Relaxed point defects in TiMoB4 (Immm)

Each is one defect in a periodic cell, named by the atoms that it adds and removes. Nearby atoms may have rearranged, and its site needn't be the most stable one. Unless it was free, the lattice is the bulk crystal's, which may come from another functional.

One interstitial H atom (B12HMo3Ti3), relaxed in r2SCAN with the lattice free:
19
Lattice="0 5.2823 0.0036 0 5.2779 -6.4824 -4.5806 -7.9168 9.7235" pbc="T T T"
Mo -0.005 5.243 -3.25
B -0.004 1.725 -1.649
B -0.003 3.483 -1.647
B -1.528 4.366 -1.614
B -1.528 6.123 -1.648
Mo -1.528 2.646 0
H -1.528 0.862 0.198
B -1.528 -0.934 1.629
B -1.528 0.844 1.637
B -3.062 3.484 1.647
B -3.07 1.734 1.661
Mo -3.05 -0.035 3.232
Ti -4.546 2.581 3.243
Ti -1.528 2.615 3.237
B -3.052 -3.553 4.833
B -3.052 -1.795 4.835
B -4.566 -0.905 4.902
B -4.574 0.845 4.888
Ti -3.09 -0.058 6.484
